Relaxed structures from a DFT study of the aqueous cleavage of the Si-N bond of Si(NH2)3-NHSiF3 (a cluster model of silicon nitride) by water; 3 further explicit waters

They can include metastable forms and fragments. Learned potentials proposed many of the starting structures.

The reactants' complex (3 F, 15 H, 4 N, 4 O and 2 Si atoms, singlet), relaxed in B3LYP-D4 in a continuum of water:
28
pbc="F F F"
N -1.108 1.866 -0.397
Si -0.588 1.063 1.041
N -1.837 1.181 2.21
N 1.012 1.661 1.312
N -0.397 -0.657 0.869
Si -1.549 -1.822 1.152
F -1.924 -2.068 2.685
F -1.06 -3.242 0.614
F -2.959 -1.551 0.452
O 2.051 -1.698 -0.479
O 0.206 0.722 -2.669
O 2.491 0.924 -1.042
O 0.267 -2.088 -2.534
H -0.712 2.79 -0.578
H -2.111 1.896 -0.582
H -1.724 0.768 3.135
H -2.391 2.033 2.268
H 1.116 2.673 1.393
H 1.539 1.221 2.068
H 0.486 -1.007 0.47
H 2.83 -2.225 -0.248
H 2.379 -0.783 -0.682
H 0.123 -0.258 -2.644
H -0.331 1.05 -1.904
H 2.034 1.242 -0.222
H 1.772 0.918 -1.718
H 0.911 -2.083 -1.786
H -0.525 -2.523 -2.184

The products' complex (3 F, 15 H, 4 N, 4 O and 2 Si atoms, singlet), relaxed in B3LYP-D4 in a continuum of water:
28
pbc="F F F"
N 0.579 -0.957 -1.883
Si 0.856 0.572 -0.635
N 2.359 0.905 -1.41
N 1.105 2.243 0.463
N -1.939 -1.362 0.474
Si -3.142 -0.312 0.06
F -3.433 -0.066 -1.495
F -4.561 -0.815 0.601
F -2.914 1.147 0.662
O -0.558 1.201 -1.309
O -0.179 0.527 2.989
O 1.568 -2.804 0.782
O 0.676 -0.349 0.673
H 0.59 -0.695 -2.873
H 1.282 -1.69 -1.755
H 2.359 -2.788 1.339
H 3.024 1.593 -1.068
H 0.323 2.381 1.11
H 1.202 3.107 -0.081
H -0.949 -1.059 0.579
H -0.902 2.028 -0.949
H -0.329 -1.393 -1.703
H 2.801 0.261 -2.059
H -1.078 0.175 3.065
H -2.085 -2.367 0.534
H 1.252 -1.845 0.747
H 1.942 2.167 1.049
H 0.15 0.193 2.095

An intermediate (3 F, 15 H, 4 N, 4 O and 2 Si atoms, singlet), relaxed in B3LYP-D4 in a continuum of water:
28
pbc="F F F"
N -0.273 -2.093 -1.457
Si 0.106 -0.816 -0.378
N 1.561 -0.271 -1.667
N -1.36 -1.506 0.824
N 1.317 -1.136 0.885
Si 1.938 -0.053 1.97
F 0.901 0.541 3.036
F 2.554 1.26 1.301
F 3.104 -0.696 2.85
O -0.464 0.684 -0.297
O -2.711 1.156 -1.649
O -1.704 1.719 1.801
O 0.739 2.912 -1.003
H -1.027 -2.756 -1.311
H 0.19 -2.244 -2.348
H 2.067 0.545 -1.315
H 2.259 -1.002 -1.833
H -2.281 -1.454 0.379
H -1.231 -2.475 1.132
H 1.616 -2.107 0.991
H 1.186 0 -2.581
H -1.223 1.317 1.018
H -1.42 -0.933 1.67
H -3.339 1.477 -0.985
H -1.09 1.604 2.541
H -1.872 0.974 -1.136
H 0.175 3.299 -1.687
H 0.283 2.051 -0.749

An intermediate (3 F, 15 H, 4 N, 4 O and 2 Si atoms, singlet), relaxed in B3LYP-D4 in a continuum of water:
28
pbc="F F F"
N -1.849 1.255 0.476
Si -0.072 0.619 0.926
N -0.419 0.504 2.597
N 0.629 1.927 0.076
N -0.307 -0.9 0.092
Si -0.759 -2.343 0.739
F -0.799 -3.493 -0.372
F 0.177 -2.927 1.9
F -2.211 -2.365 1.416
O 0.67 -0.534 -2.465
O -1.491 0.987 -2.435
O 1.791 0.004 1.342
O 2.71 -0.805 -0.939
H -1.931 1.224 -0.558
H -2.06 2.212 0.779
H -1.223 0.966 3.013
H 0.301 0.309 3.286
H 1.623 2 -0.113
H 0.088 2.566 -0.499
H -2.182 0.519 -2.925
H 0.604 -1.257 -3.105
H 1.924 -0.695 -1.61
H -0.015 -0.89 -0.919
H -0.673 0.39 -2.495
H 2.389 0.654 1.748
H -2.585 0.652 0.853
H 2.235 -0.315 0.477
H 3.434 -0.262 -1.285

An intermediate (3 F, 15 H, 4 N, 4 O and 2 Si atoms, singlet), relaxed in B3LYP-D4 in a continuum of water:
28
pbc="F F F"
N -1.806 1.224 0.507
Si 0.093 0.58 1.012
N -0.463 0.513 2.646
N 0.642 1.926 0.09
N -0.287 -0.937 0.158
Si -0.835 -2.332 0.839
F -0.896 -3.525 -0.227
F 0.034 -2.903 2.057
F -2.311 -2.271 1.461
O 0.842 -0.496 -2.704
O -1.552 0.971 -2.507
O 1.734 0.049 1.404
O 2.881 -0.769 -0.894
H -1.895 1.188 -0.519
H -2.028 2.178 0.805
H -1.329 0.93 2.975
H 0.193 0.359 3.406
H 1.628 2.066 -0.107
H 0.055 2.572 -0.427
H -2.226 0.403 -2.908
H 0.819 -1.318 -3.216
H 1.622 -0.584 -2.097
H -0.085 -0.953 -0.845
H -0.72 0.45 -2.569
H 2.267 0.719 1.856
H -2.532 0.615 0.889
H 2.508 -0.457 -0.023
H 3.645 -0.197 -1.063

An intermediate (3 F, 15 H, 4 N, 4 O and 2 Si atoms, singlet), relaxed in B3LYP-D4 in a continuum of water:
28
pbc="F F F"
N -2.052 1.412 0.351
Si -0.267 0.706 0.762
N -0.61 0.769 2.452
N 0.484 2.019 -0.076
N -0.452 -0.761 -0.074
Si -0.713 -2.258 0.484
F -0.701 -3.377 -0.681
F 0.331 -2.868 1.558
F -2.126 -2.549 1.216
O 1.201 -0.848 -2.273
O -2.233 -0.299 -2.191
O 1.645 0.152 1.383
O 3.2 -0.933 -0.466
H -2.78 0.855 0.81
H -2.249 1.356 -0.655
H -1.37 1.332 2.824
H 0.11 0.617 3.151
H -0.036 2.546 -0.774
H 1.465 1.967 -0.333
H -1.581 -0.518 -1.468
H 1.136 0.017 -2.706
H 2.577 -0.896 -1.24
H 0.566 -0.796 -1.493
H -1.7 -0.279 -2.999
H 2.158 0.849 1.821
H -2.197 2.386 0.638
H 2.249 -0.245 0.685
H 3.944 -0.358 -0.705
